Relaxed structures: P63/mmc Hf2S(0001) on P-421m AgYTe2(001)

15 cells of Hf2S(0001) on 3 of AgYTe2(001), with [11-20] along [110]; the film is strained by +3.7% and −0.2% in the plane and −1.3% along its normal. The learned potential PET-MAD placed the film on the substrate, for up to three pairs of terminations. DFT then relaxed up to 6 Å on each side of the interface, with the rest of the substrate held and the rest of the film rigid, and the same atoms of each slab alone.

The interface (30 Ag, 60 Hf, 30 S, 60 Te and 30 Y atoms), relaxed in r2SCAN+rVV10:
210
Lattice="7.1244 7.1244 0 -14.2488 7.1244 0 0 0 48" pbc="T T F"
Te -9.139 5.587 7.392
Te -2.014 5.587 7.392
Te 5.11 5.587 7.392
Te -12.23 8.677 7.393
Te -5.106 8.677 7.393
Te 2.019 8.677 7.393
Y -7.126 3.567 8.252
Y -0.002 3.567 8.252
Y -7.126 10.691 8.252
Ag -3.565 3.57 8.746
Ag 3.559 3.57 8.746
Ag -3.565 10.694 8.746
Ag 0.001 0.004 8.754
Ag -7.123 7.128 8.754
Ag 0.001 7.128 8.754
Y -10.685 7.126 9.557
Y -3.561 7.126 9.557
Y 3.564 7.126 9.557
Te -1.515 2.054 10.222
Te -5.611 5.077 10.223
Te 1.514 5.077 10.223
Te -8.639 9.178 10.222
Te -1.515 9.178 10.222
Te -5.611 12.202 10.223
Te -9.245 5.682 12.089
Te -2.12 5.682 12.089
Te 5.004 5.682 12.089
Te -12.129 8.566 12.089
Te -5.004 8.566 12.089
Te 2.12 8.566 12.089
Y -7.124 3.562 12.476
Y 0 3.562 12.476
Y -7.124 10.687 12.476
Ag 0 0 13.413
Ag -3.562 3.562 13.413
Ag 3.562 3.562 13.413
Ag -7.124 7.124 13.413
Ag 0 7.124 13.413
Ag -3.562 10.687 13.413
Y -10.687 7.124 14.35
Y -3.562 7.124 14.35
Y 3.562 7.124 14.35
Te -1.442 2.12 14.737
Te -5.682 5.004 14.737
Te 1.442 5.004 14.737
Te -8.566 9.245 14.737
Te -1.442 9.245 14.737
Te -5.682 12.129 14.737
Te -9.245 5.682 16.723
Te -2.12 5.682 16.723
Te 5.004 5.682 16.723
Te -12.129 8.566 16.723
Te -5.004 8.566 16.723
Te 2.12 8.566 16.723
Y -7.124 3.562 17.109
Y 0 3.562 17.109
Y -7.124 10.687 17.109
Ag 0 0 18.047
Ag -3.562 3.562 18.047
Ag 3.562 3.562 18.047
Ag -7.124 7.124 18.047
Ag 0 7.124 18.047
Ag -3.562 10.687 18.047
Y -10.687 7.124 18.984
Y -3.562 7.124 18.984
Y 3.562 7.124 18.984
Te -1.442 2.12 19.371
Te -5.682 5.004 19.371
Te 1.442 5.004 19.371
Te -8.566 9.245 19.371
Te -1.442 9.245 19.371
Te -5.682 12.129 19.371
Te -9.245 5.682 21.356
Te -2.12 5.682 21.356
Te 5.004 5.682 21.356
Te -12.129 8.566 21.356
Te -5.004 8.566 21.356
Te 2.12 8.566 21.356
Y -7.124 3.562 21.743
Y 0 3.562 21.743
Y -7.124 10.687 21.743
Ag 0 0 22.68
Ag -3.562 3.562 22.68
Ag 3.562 3.562 22.68
Ag -7.124 7.124 22.68
Ag 0 7.124 22.68
Ag -3.562 10.687 22.68
Y -10.687 7.124 23.618
Y -3.562 7.124 23.618
Y 3.562 7.124 23.618
Te -1.475 2.104 23.958
Te 1.462 4.949 24.011
Te -5.631 4.96 24.007
Te -8.575 9.309 23.984
Te -1.424 9.271 24.038
Te -5.712 12.137 23.998
Te -8.848 5.877 25.642
Ag -3.564 10.918 25.76
Te -1.948 5.747 25.892
Te 5.117 5.731 25.965
Te 1.825 8.379 26.028
Te -12.127 8.521 26
Te -5.07 8.555 25.957
Ag -3.562 3.464 26.162
Y -0.065 3.416 26.28
Y -7.152 10.688 26.366
Y -7.005 3.646 26.515
Y 3.264 6.715 28.046
Y -10.381 6.937 27.951
Y -3.044 7.625 27.999
Ag -0.058 7.954 28.524
Te -1.98 2.159 28.628
Te -4.943 4.962 28.559
Te -5.337 11.906 28.639
Ag 1.253 1.337 28.675
Ag -6.022 8.114 28.688
Te -8.846 9.484 28.652
Ag -8.047 13.157 28.651
Te 0.801 4.881 28.779
Te -1.709 11.108 28.824
Hf -3.418 3.602 30.819
Hf -5.181 9.937 30.837
Hf 0.023 2.689 30.867
Hf -6.74 4.561 30.865
Hf -10.127 5.459 30.945
Hf -1.068 6.075 30.865
Hf -4.269 6.901 30.926
Hf 4.752 7.338 30.931
Hf -7.826 7.762 30.93
Hf 1.507 8.22 30.923
Hf -10.931 8.734 30.872
Hf -1.911 9.072 30.875
Hf -8.702 11.341 30.909
Hf -6.204 13.666 30.889
Hf 2.55 5.108 31.019
Hf -6.608 11.591 33.141
Hf -0.458 0.724 33.219
Hf 1.93 3.077 33.199
Hf -1.446 4.039 33.17
Hf -4.772 4.945 33.209
Hf -8.119 5.872 33.246
Hf 0.924 6.368 33.226
Hf -11.4 6.878 33.249
Hf -5.753 8.233 33.232
Hf 3.344 8.767 33.217
Hf -9.048 9.28 33.225
Hf 0.001 9.691 33.175
Hf -3.32 10.596 33.193
Hf 4.317 5.497 33.327
Hf -2.389 7.325 33.281
S -5.219 3.037 34.945
S -7.111 9.705 34.945
S -4.733 12.05 34.942
S -1.88 2.115 34.954
S 0.481 4.46 34.955
S -2.845 5.396 34.962
S -6.176 6.344 34.969
S 2.847 6.864 34.977
S -9.483 7.328 34.964
S -0.456 7.796 34.962
S -12.805 8.287 34.958
S -3.81 8.739 34.963
S -10.435 10.65 34.981
S -1.414 11.087 34.961
S -8.007 13.021 34.967
Hf -0.481 0.686 36.692
Hf 1.894 3.061 36.692
Hf -1.431 4.011 36.692
Hf -4.755 4.961 36.692
Hf 4.269 5.436 36.692
Hf -8.08 5.911 36.692
Hf 0.944 6.386 36.692
Hf -11.405 6.861 36.692
Hf -2.38 7.336 36.692
Hf -5.705 8.286 36.692
Hf 3.319 8.761 36.692
Hf -9.03 9.236 36.692
Hf -0.006 9.71 36.692
Hf -3.33 10.661 36.692
Hf -6.655 11.61 36.692
Hf -0.021 2.603 39.09
Hf -3.346 3.553 39.09
Hf -6.67 4.503 39.09
Hf 2.354 4.977 39.09
Hf -9.995 5.452 39.09
Hf -0.971 5.927 39.09
Hf -4.296 6.877 39.09
Hf 4.729 7.352 39.09
Hf -7.62 7.827 39.09
Hf 1.404 8.302 39.09
Hf -10.945 8.777 39.09
Hf -1.921 9.252 39.09
Hf -5.245 10.202 39.09
Hf -8.57 11.152 39.09
Hf -6.195 13.527 39.09
S -1.946 2.15 40.592
S -5.271 3.099 40.592
S 0.429 4.524 40.592
S -2.896 5.474 40.592
S -6.221 6.424 40.592
S 2.804 6.899 40.592
S -9.546 7.374 40.592
S -0.521 7.849 40.592
S -12.87 8.324 40.592
S -3.846 8.799 40.592
S -7.171 9.749 40.592
S -10.495 10.699 40.592
S -1.471 11.174 40.592
S -4.796 12.124 40.592
S -8.121 13.074 40.592

The strained slab of P63/mmc Hf2S(0001) alone (60 Hf and 30 S atoms), relaxed in r2SCAN+rVV10:
90
Lattice="7.1244 7.1244 0 -14.2488 7.1244 0 0 0 23.04" pbc="T T F"
Hf -0.027 2.598 6.662
Hf -3.352 3.548 6.662
Hf -6.676 4.498 6.662
Hf 2.348 4.973 6.662
Hf -10.001 5.448 6.662
Hf -0.977 5.923 6.662
Hf -4.301 6.873 6.662
Hf 4.723 7.348 6.662
Hf -7.626 7.823 6.662
Hf 1.398 8.298 6.662
Hf -10.951 8.773 6.662
Hf -1.927 9.248 6.662
Hf -5.251 10.198 6.662
Hf -8.576 11.148 6.662
Hf -6.201 13.522 6.662
Hf -0.478 0.674 8.967
Hf 1.896 3.049 8.967
Hf -1.428 3.999 8.967
Hf -4.753 4.949 8.967
Hf 4.271 5.424 8.967
Hf -8.078 5.899 8.967
Hf 0.946 6.374 8.967
Hf -11.402 6.849 8.967
Hf -2.378 7.324 8.967
Hf -5.703 8.274 8.967
Hf 3.321 8.749 8.967
Hf -9.028 9.224 8.967
Hf -0.003 9.699 8.967
Hf -3.328 10.649 8.967
Hf -6.653 11.598 8.967
S -1.886 2.083 10.722
S -5.211 3.033 10.722
S 0.489 4.458 10.722
S -2.836 5.408 10.722
S -6.161 6.357 10.722
S 2.864 6.832 10.722
S -9.485 7.307 10.722
S -0.461 7.782 10.722
S -12.81 8.257 10.722
S -3.786 8.732 10.722
S -7.11 9.682 10.722
S -10.435 10.632 10.722
S -1.411 11.107 10.722
S -4.736 12.057 10.722
S -8.06 13.007 10.722
Hf -0.479 0.678 12.457
Hf 1.895 3.053 12.457
Hf -1.429 4.002 12.457
Hf -4.754 4.952 12.457
Hf 4.27 5.427 12.457
Hf -8.079 5.902 12.457
Hf 0.945 6.377 12.457
Hf -11.403 6.852 12.457
Hf -2.379 7.327 12.457
Hf -5.704 8.277 12.457
Hf 3.32 8.752 12.457
Hf -9.029 9.227 12.457
Hf -0.004 9.702 12.457
Hf -3.329 10.652 12.457
Hf -6.654 11.602 12.457
Hf -0.02 2.594 14.854
Hf -3.345 3.544 14.854
Hf -6.669 4.494 14.854
Hf 2.355 4.969 14.854
Hf -9.994 5.444 14.854
Hf -0.97 5.919 14.854
Hf -4.295 6.869 14.854
Hf 4.73 7.344 14.854
Hf -7.619 7.819 14.854
Hf 1.405 8.294 14.854
Hf -10.944 8.768 14.854
Hf -1.92 9.243 14.854
Hf -5.244 10.193 14.854
Hf -8.569 11.143 14.854
Hf -6.194 13.518 14.854
S -1.945 2.141 16.357
S -5.27 3.091 16.357
S 0.43 4.516 16.357
S -2.895 5.466 16.357
S -6.22 6.416 16.357
S 2.805 6.891 16.357
S -9.544 7.365 16.357
S -0.52 7.84 16.357
S -12.869 8.315 16.357
S -3.845 8.79 16.357
S -7.17 9.74 16.357
S -10.494 10.69 16.357
S -1.47 11.165 16.357
S -4.795 12.115 16.357
S -8.12 13.065 16.357
